Relaxed structures: I4/mmm Ba2SnO4(001) on Amm2 BaTiO3(100)

5 cells of Ba2SnO4(001) on 5 of BaTiO3(100), with [210] along [031]; the film is strained by −3.0% and −3.3% in the plane and +2.6% along its normal. The learned potential PET-MAD placed the film on the substrate, for up to three pairs of terminations. DFT then relaxed up to 6 Å on each side of the interface, with the rest of the substrate held and the rest of the film rigid, and the same atoms of each slab alone.

The interface (55 Ba, 135 O, 15 Sn and 25 Ti atoms), relaxed in r2SCAN+rVV10:
230
Lattice="-8.0162 4.0134 0 -4.0345 -8.0268 0 0 0 51.84" pbc="T T F"
O -5.98 -5.962 6.55
O -9.983 -1.949 6.55
O -5.97 -1.949 6.55
O -1.956 -1.949 6.55
O -5.959 2.065 6.55
Ba -8.033 -4.016 6.597
Ba -4.02 -4.016 6.597
Ba -8.022 -0.002 6.597
Ba -4.009 -0.002 6.597
Ba -8.012 4.011 6.597
Ti -6.064 -6.054 8.442
Ti -10.067 -2.04 8.442
Ti -6.053 -2.04 8.442
Ti -2.04 -2.04 8.442
Ti -6.043 1.973 8.442
O -7.977 -5.98 8.456
O -3.964 -5.98 8.456
O -10.003 -3.945 8.456
O -5.99 -3.945 8.456
O -7.966 -1.967 8.456
O -3.953 -1.967 8.456
O -9.992 0.068 8.456
O -5.979 0.068 8.456
O -1.966 0.068 8.456
O -7.956 2.046 8.456
O -5.981 -5.965 10.484
Ba -12.045 -4.01 10.493
Ba -8.031 -4.01 10.493
Ba -4.018 -4.01 10.493
O -9.984 -1.951 10.484
O -5.971 -1.951 10.484
O -1.958 -1.951 10.484
Ba -8.021 0.003 10.493
Ba -4.007 0.003 10.493
O -5.96 2.062 10.484
Ti -6.077 -6.061 12.454
O -7.961 -5.971 12.454
O -3.948 -5.971 12.454
O -9.995 -3.932 12.454
O -5.982 -3.932 12.454
Ti -10.08 -2.048 12.454
O -7.951 -1.958 12.454
Ti -6.067 -2.048 12.454
O -3.937 -1.958 12.454
Ti -2.054 -2.048 12.454
O -9.985 0.081 12.454
O -5.971 0.081 12.454
O -1.958 0.081 12.454
Ti -6.056 1.965 12.454
O -7.94 2.055 12.454
O -5.981 -5.965 14.44
Ba -12.045 -4.008 14.44
Ba -8.032 -4.008 14.44
Ba -4.019 -4.008 14.44
O -9.984 -1.952 14.44
O -5.97 -1.952 14.44
O -1.957 -1.952 14.44
Ba -8.022 0.005 14.44
Ba -4.008 0.005 14.44
O -5.96 2.062 14.44
Ti -6.077 -6.061 16.426
O -7.961 -5.971 16.426
O -3.948 -5.971 16.426
O -9.995 -3.932 16.426
O -5.982 -3.932 16.426
Ti -10.08 -2.048 16.426
O -7.951 -1.958 16.426
Ti -6.067 -2.048 16.426
O -3.937 -1.958 16.426
Ti -2.054 -2.048 16.426
O -9.985 0.081 16.426
O -5.971 0.081 16.426
O -1.958 0.081 16.426
Ti -6.056 1.965 16.426
O -7.94 2.055 16.426
O -5.981 -5.965 18.412
Ba -12.045 -4.008 18.412
Ba -8.032 -4.008 18.412
Ba -4.019 -4.008 18.412
O -9.984 -1.952 18.412
O -5.97 -1.952 18.412
O -1.957 -1.952 18.412
Ba -8.022 0.005 18.412
Ba -4.008 0.005 18.412
O -5.96 2.062 18.412
Ti -10.079 -1.999 20.325
Ti -6.029 -2.035 20.347
Ti -6.14 -6.111 20.449
O -3.906 -5.967 20.441
O -8.008 -5.944 20.357
O -5.98 -3.888 20.414
O -4.003 -1.984 20.421
O -7.909 -1.935 20.441
O -9.982 0.059 20.399
O -5.996 0.071 20.404
O -1.955 0.054 20.353
Ti -6.01 1.913 20.373
O -7.863 2.081 20.448
O -9.97 -3.893 20.498
Ti -2.128 -1.981 20.484
O -6.008 -5.951 22.264
Ba -7.976 -4.114 22.318
O -1.936 -1.952 22.29
Ba -7.991 0.117 22.347
Ba -4.167 -7.956 22.355
Ba -4.004 -3.92 22.425
O -9.872 -1.827 22.372
O -5.917 1.903 22.533
O -6.02 -2.075 22.614
Ba -3.572 0.201 23.701
O -10.2 -3.934 24.134
Ti -9.906 -2.104 24.112
Ti -6.17 2.281 24.333
O -3.731 -5.895 24.377
Ti -6.342 -2.013 24.415
O -8.088 -2.454 24.556
O -6.078 -0.31 24.799
O -9.691 -0.358 24.862
O -7.922 2.048 24.987
O -5.396 -3.508 25.084
O -4.733 2.049 25.23
O -2.873 -1.682 25.301
O -6.143 -6.493 25.503
Ti -4.941 -5.264 25.567
Ti -1.489 -2.709 25.563
O -4.456 -5.244 27.332
Ba -7.655 -4.928 27.384
Ba -6.474 0.735 27.429
O -9.392 1.123 27.381
Ba -4.317 -2.3 27.523
Ba -1.075 -0.018 27.512
O -10.258 -4.426 27.578
O -7.008 -2.011 27.568
Ba -9.693 -1.744 27.566
O -3.883 0.329 27.654
O -6.197 -6.442 29.513
O -3.008 -4.052 29.465
O -3.443 -6.833 29.573
Sn -4.613 -5.237 29.645
Sn -10.271 -4.46 29.608
O -5.801 -3.667 29.562
Sn -7.019 -2.056 29.61
O -2.585 -1.264 29.582
O -8.254 -0.443 29.582
O -7.848 2.346 29.583
O -8.647 -3.243 29.655
O -5.421 -0.844 29.746
Sn -3.8 0.372 29.651
Sn -9.429 1.149 29.667
O -5.011 1.98 29.695
Ba -7.445 -4.841 31.599
Ba -4.228 -2.439 31.629
Ba -9.823 -1.67 31.626
Ba -0.993 -0.034 31.617
Ba -6.617 0.761 31.612
O -4.603 -5.231 31.721
O -10.304 -4.438 31.716
O -7.04 -2.071 31.724
O -3.73 0.374 31.732
O -9.455 1.134 31.739
O -7.436 -4.858 34.302
O -4.219 -2.45 34.302
O -9.836 -1.647 34.302
O -1.002 -0.042 34.302
O -6.619 0.761 34.302
Ba -4.627 -5.257 34.396
Ba -10.243 -4.454 34.396
Ba -7.026 -2.046 34.396
Ba -3.809 0.362 34.396
Ba -9.426 1.165 34.396
O -6.237 -6.463 36.413
Sn -7.436 -4.857 36.414
O -3.02 -4.054 36.413
O -5.827 -3.653 36.414
O -8.637 -3.252 36.413
O -11.444 -2.851 36.414
Sn -4.219 -2.449 36.414
Sn -9.836 -1.646 36.414
O -2.61 -1.245 36.414
O -5.419 -0.844 36.413
O -8.227 -0.443 36.414
Sn -1.002 -0.041 36.414
Sn -6.619 0.762 36.414
O -5.01 1.965 36.414
O -7.819 2.367 36.413
Ba -4.627 -5.257 38.43
Ba -10.244 -4.454 38.43
Ba -7.027 -2.046 38.43
Ba -3.81 0.362 38.43
Ba -9.426 1.164 38.43
O -7.437 -4.858 38.527
O -4.22 -2.45 38.527
O -9.836 -1.647 38.527
O -1.003 -0.042 38.527
O -6.619 0.761 38.527
O -4.627 -5.256 41.1
O -10.244 -4.454 41.1
O -7.027 -2.046 41.1
O -3.81 0.363 41.1
O -9.426 1.165 41.1
Ba -7.437 -4.856 41.198
Ba -4.22 -2.448 41.198
Ba -9.836 -1.645 41.198
Ba -1.003 -0.04 41.198
Ba -6.619 0.763 41.198
O -6.236 -6.462 43.211
Sn -4.627 -5.258 43.211
Sn -10.244 -4.455 43.211
O -3.019 -4.054 43.211
O -5.828 -3.653 43.208
O -8.635 -3.251 43.211
O -11.444 -2.85 43.208
Sn -7.027 -2.047 43.211
O -2.61 -1.245 43.208
O -5.418 -0.843 43.211
O -8.227 -0.442 43.208
Sn -3.81 0.361 43.211
Sn -9.426 1.164 43.211
O -5.01 1.966 43.208
O -7.818 2.367 43.211
Ba -7.433 -4.856 45.229
Ba -4.216 -2.448 45.229
Ba -9.832 -1.645 45.229
Ba -0.999 -0.04 45.229
Ba -6.615 0.763 45.229
O -4.628 -5.26 45.286
O -10.244 -4.457 45.286
O -7.027 -2.049 45.286
O -3.81 0.359 45.286
O -9.427 1.162 45.286

The strained slab of I4/mmm Ba2SnO4(001) alone (30 Ba, 60 O and 15 Sn atoms), relaxed in r2SCAN+rVV10:
105
Lattice="-8.0162 4.0134 0 -4.0345 -8.0268 0 0 0 32" pbc="T T F"
O -4.635 -5.26 7.123
O -10.25 -4.459 7.123
O -7.032 -2.051 7.122
O -3.815 0.358 7.123
O -9.432 1.162 7.122
Ba -7.441 -4.857 7.195
Ba -4.225 -2.449 7.195
Ba -9.841 -1.646 7.195
Ba -1.008 -0.041 7.195
Ba -6.624 0.763 7.195
O -6.242 -6.464 9.201
Sn -4.633 -5.26 9.199
Sn -10.25 -4.457 9.199
O -3.025 -4.056 9.2
O -5.833 -3.655 9.204
O -8.642 -3.253 9.2
O -11.45 -2.852 9.2
Sn -7.033 -2.049 9.199
O -2.616 -1.246 9.203
O -5.424 -0.845 9.2
O -8.233 -0.444 9.2
Sn -3.816 0.359 9.199
Sn -9.433 1.162 9.199
O -5.016 1.964 9.202
O -7.824 2.366 9.201
Ba -7.442 -4.858 11.218
Ba -4.225 -2.45 11.218
Ba -9.842 -1.647 11.218
Ba -1.008 -0.042 11.218
Ba -6.625 0.761 11.218
O -4.633 -5.26 11.308
O -10.25 -4.456 11.307
O -7.034 -2.048 11.308
O -3.817 0.359 11.308
O -9.433 1.161 11.307
O -7.444 -4.86 13.889
O -4.226 -2.452 13.889
O -9.843 -1.649 13.889
O -1.009 -0.044 13.889
O -6.626 0.759 13.889
Ba -4.634 -5.259 13.983
Ba -10.25 -4.456 13.983
Ba -7.033 -2.048 13.983
Ba -3.816 0.36 13.983
Ba -9.433 1.163 13.983
O -6.244 -6.465 15.999
Sn -7.443 -4.859 16
O -3.027 -4.056 15.999
O -5.834 -3.655 16
O -8.644 -3.254 15.999
O -11.451 -2.853 16
Sn -4.226 -2.451 16
Sn -9.843 -1.648 16
O -2.617 -1.247 16
O -5.427 -0.846 15.999
O -8.234 -0.445 16
Sn -1.009 -0.043 16
Sn -6.626 0.76 16
O -5.017 1.963 16
O -7.826 2.365 15.999
Ba -4.634 -5.259 18.017
Ba -10.251 -4.456 18.017
Ba -7.034 -2.048 18.017
Ba -3.817 0.36 18.017
Ba -9.433 1.162 18.017
O -7.444 -4.86 18.114
O -4.227 -2.451 18.114
O -9.843 -1.649 18.114
O -1.01 -0.044 18.114
O -6.626 0.759 18.114
O -4.634 -5.258 20.687
O -10.251 -4.455 20.687
O -7.034 -2.047 20.687
O -3.817 0.361 20.687
O -9.433 1.163 20.687
Ba -7.444 -4.858 20.784
Ba -4.227 -2.45 20.784
Ba -9.843 -1.647 20.784
Ba -1.01 -0.042 20.784
Ba -6.626 0.761 20.784
O -6.243 -6.464 22.797
Sn -4.634 -5.26 22.797
Sn -10.251 -4.457 22.797
O -3.026 -4.056 22.797
O -5.835 -3.655 22.795
O -8.642 -3.253 22.797
O -11.451 -2.852 22.795
Sn -7.034 -2.049 22.797
O -2.618 -1.247 22.795
O -5.425 -0.845 22.797
O -8.234 -0.444 22.795
Sn -3.817 0.359 22.797
Sn -9.433 1.161 22.797
O -5.017 1.964 22.795
O -7.825 2.365 22.797
Ba -7.44 -4.858 24.815
Ba -4.223 -2.45 24.815
Ba -9.839 -1.647 24.815
Ba -1.006 -0.042 24.815
Ba -6.622 0.761 24.815
O -4.635 -5.262 24.873
O -10.251 -4.459 24.873
O -7.034 -2.051 24.873
O -3.817 0.357 24.873
O -9.434 1.16 24.873

The interface (55 Ba, 135 O, 15 Sn and 25 Ti atoms), relaxed in r2SCAN+rVV10:
230
Lattice="-8.0162 4.0134 0 -4.0345 -8.0268 0 0 0 51.84" pbc="T T F"
O -7.891 -5.929 6.629
O -3.878 -5.929 6.629
O -9.95 -3.867 6.63
O -5.936 -3.867 6.63
O -7.881 -1.916 6.629
O -3.867 -1.916 6.629
O -9.939 0.146 6.63
O -5.926 0.146 6.63
O -1.912 0.146 6.63
O -7.87 2.098 6.629
Ti -6.092 -6.077 6.749
Ti -10.095 -2.063 6.749
Ti -6.081 -2.063 6.749
Ti -2.068 -2.063 6.749
Ti -6.071 1.95 6.749
Ba -12.043 -4.007 8.546
Ba -8.029 -4.007 8.546
Ba -4.016 -4.007 8.546
Ba -8.018 0.006 8.546
Ba -4.005 0.006 8.546
O -5.973 -5.959 8.628
O -9.976 -1.945 8.628
O -5.963 -1.945 8.628
O -1.949 -1.945 8.628
O -5.952 2.068 8.628
Ti -6.096 -6.079 10.631
O -7.94 -5.962 10.615
O -3.927 -5.962 10.615
O -9.984 -3.913 10.615
O -5.971 -3.913 10.615
Ti -10.099 -2.066 10.631
Ti -6.086 -2.066 10.631
Ti -2.073 -2.066 10.631
O -7.93 -1.949 10.615
O -3.916 -1.949 10.615
O -9.974 0.1 10.615
O -5.96 0.1 10.615
O -1.947 0.1 10.615
Ti -6.075 1.947 10.631
O -7.919 2.064 10.615
O -5.981 -5.965 12.596
Ba -12.045 -4.008 12.596
Ba -8.032 -4.008 12.596
Ba -4.019 -4.008 12.596
O -9.984 -1.952 12.596
O -5.97 -1.952 12.596
O -1.957 -1.952 12.596
Ba -8.022 0.005 12.596
Ba -4.008 0.005 12.596
O -5.96 2.062 12.596
Ti -6.077 -6.061 14.582
O -7.961 -5.971 14.582
O -3.948 -5.971 14.582
O -9.995 -3.932 14.582
O -5.982 -3.932 14.582
Ti -10.08 -2.048 14.582
O -7.951 -1.958 14.582
Ti -6.067 -2.048 14.582
O -3.937 -1.958 14.582
Ti -2.054 -2.048 14.582
O -9.985 0.081 14.582
O -5.971 0.081 14.582
O -1.958 0.081 14.582
Ti -6.056 1.965 14.582
O -7.94 2.055 14.582
O -5.981 -5.965 16.567
Ba -12.045 -4.008 16.567
Ba -8.032 -4.008 16.567
Ba -4.019 -4.008 16.567
O -9.984 -1.952 16.567
O -5.97 -1.952 16.567
O -1.957 -1.952 16.567
Ba -8.022 0.005 16.567
Ba -4.008 0.005 16.567
O -5.96 2.062 16.567
Ti -6.077 -6.061 18.553
O -7.961 -5.971 18.553
O -3.948 -5.971 18.553
O -9.995 -3.932 18.553
O -5.982 -3.932 18.553
Ti -10.08 -2.048 18.553
O -7.951 -1.958 18.553
Ti -6.067 -2.048 18.553
O -3.937 -1.958 18.553
Ti -2.054 -2.048 18.553
O -9.985 0.081 18.553
O -5.971 0.081 18.553
O -1.958 0.081 18.553
Ti -6.056 1.965 18.553
O -7.94 2.055 18.553
O -5.977 -5.969 20.514
Ba -12.041 -4.002 20.515
Ba -8.029 -4.014 20.507
Ba -4.023 -4.017 20.515
O -9.986 -1.953 20.531
O -5.97 -1.949 20.527
Ba -8.009 0.011 20.515
Ba -4.017 0.019 20.516
O -5.965 2.056 20.516
O -1.96 -1.951 20.559
O -7.979 -5.982 22.513
O -3.951 -5.987 22.545
O -10.002 -3.962 22.533
O -5.987 -3.943 22.521
O -7.98 -1.963 22.535
Ti -2.037 -1.995 22.532
Ti -6.097 -6.023 22.583
Ti -10.058 -2.081 22.558
Ti -6.077 -2.043 22.563
O -3.945 -1.965 22.569
O -9.986 0.086 22.568
O -5.984 0.061 22.553
O -1.969 0.059 22.566
Ti -6 1.989 22.595
O -7.954 2.059 22.579
Ba -8.065 0.075 24.348
O -5.999 -5.899 24.437
Ba -3.91 -4.031 24.356
Ba -0.056 0.02 24.407
Ba -7.995 -3.951 24.505
O -9.999 -2.022 24.476
O -6.026 -1.969 24.464
O -1.96 -1.931 24.532
Ba -4.064 -0.111 24.452
O -5.869 2.052 24.454
O -7.852 -3.62 27.418
Ba -1.823 -1.643 27.443
O -4.593 -1.12 27.446
O -5.378 -6.862 27.473
O -2.261 -4.371 27.458
Ba -10.614 -3.092 27.517
Ba -4.273 1.655 27.549
O -7.087 2.009 27.478
Ba -5.096 -4.028 27.592
Ba -7.359 -0.829 27.588
Sn -5.436 -6.825 29.536
O -3.837 -5.595 29.547
O -6.635 -5.195 29.504
O -9.446 -4.812 29.519
Sn -2.232 -4.387 29.541
Sn -7.852 -3.602 29.545
O -6.237 -2.39 29.494
O -9.044 -1.993 29.503
Sn -4.61 -1.175 29.538
O -5.837 0.414 29.534
Sn -7.045 2.027 29.54
O -3.448 -2.795 29.551
O -0.198 -0.382 29.637
O -3.029 0.04 29.58
O -8.634 0.8 29.581
Ba -5.034 -4.001 31.561
O -7.839 -3.592 31.636
Ba -10.66 -3.193 31.559
Ba -1.819 -1.586 31.557
O -4.647 -1.192 31.646
Ba -7.434 -0.779 31.562
Ba -4.22 1.619 31.559
O -5.453 -6.776 31.655
O -2.232 -4.411 31.65
O -7.004 2.008 31.657
O -5.038 -3.998 34.23
O -10.655 -3.196 34.23
O -1.821 -1.59 34.23
O -7.438 -0.788 34.23
O -4.221 1.62 34.23
Ba -5.446 -6.806 34.324
Ba -2.229 -4.397 34.324
Ba -7.845 -3.595 34.324
Ba -4.628 -1.187 34.324
Ba -7.028 2.024 34.324
O -3.839 -5.603 36.341
O -6.646 -5.202 36.342
O -9.456 -4.801 36.341
Sn -5.038 -3.998 36.342
Sn -10.655 -3.195 36.342
O -3.429 -2.794 36.342
O -6.238 -2.393 36.341
O -9.046 -1.991 36.342
Sn -1.821 -1.59 36.342
Sn -7.438 -0.787 36.342
O -0.212 -0.386 36.342
O -3.021 0.015 36.341
O -5.829 0.417 36.342
O -8.638 0.818 36.341
Sn -4.221 1.621 36.342
Ba -5.446 -6.806 38.358
Ba -2.229 -4.398 38.358
Ba -7.846 -3.595 38.358
Ba -4.629 -1.187 38.358
Ba -7.028 2.024 38.358
O -5.039 -3.998 38.455
O -10.655 -3.196 38.455
O -1.822 -1.59 38.455
O -7.438 -0.788 38.455
O -4.221 1.62 38.455
O -5.446 -6.805 41.028
O -2.229 -4.397 41.028
O -7.846 -3.594 41.028
O -4.629 -1.186 41.028
O -7.028 2.024 41.028
Ba -5.039 -3.996 41.126
Ba -10.655 -3.194 41.126
Ba -1.822 -1.588 41.126
Ba -7.438 -0.786 41.126
Ba -4.221 1.622 41.126
Sn -5.446 -6.807 43.139
O -3.838 -5.603 43.139
O -6.647 -5.202 43.136
O -9.454 -4.8 43.139
Sn -2.229 -4.399 43.139
Sn -7.846 -3.596 43.139
O -3.43 -2.794 43.136
O -6.237 -2.392 43.139
O -9.046 -1.991 43.136
Sn -4.629 -1.188 43.139
O -0.212 -0.386 43.136
O -3.02 0.016 43.139
O -5.829 0.417 43.136
O -8.637 0.819 43.139
Sn -7.028 2.023 43.139
O -5.447 -6.808 45.214
O -2.23 -4.4 45.214
Ba -5.035 -3.997 45.157
O -7.846 -3.598 45.214
Ba -10.651 -3.194 45.157
Ba -1.818 -1.589 45.157
O -4.629 -1.19 45.214
Ba -7.434 -0.786 45.157
Ba -4.217 1.622 45.157
O -7.029 2.021 45.214
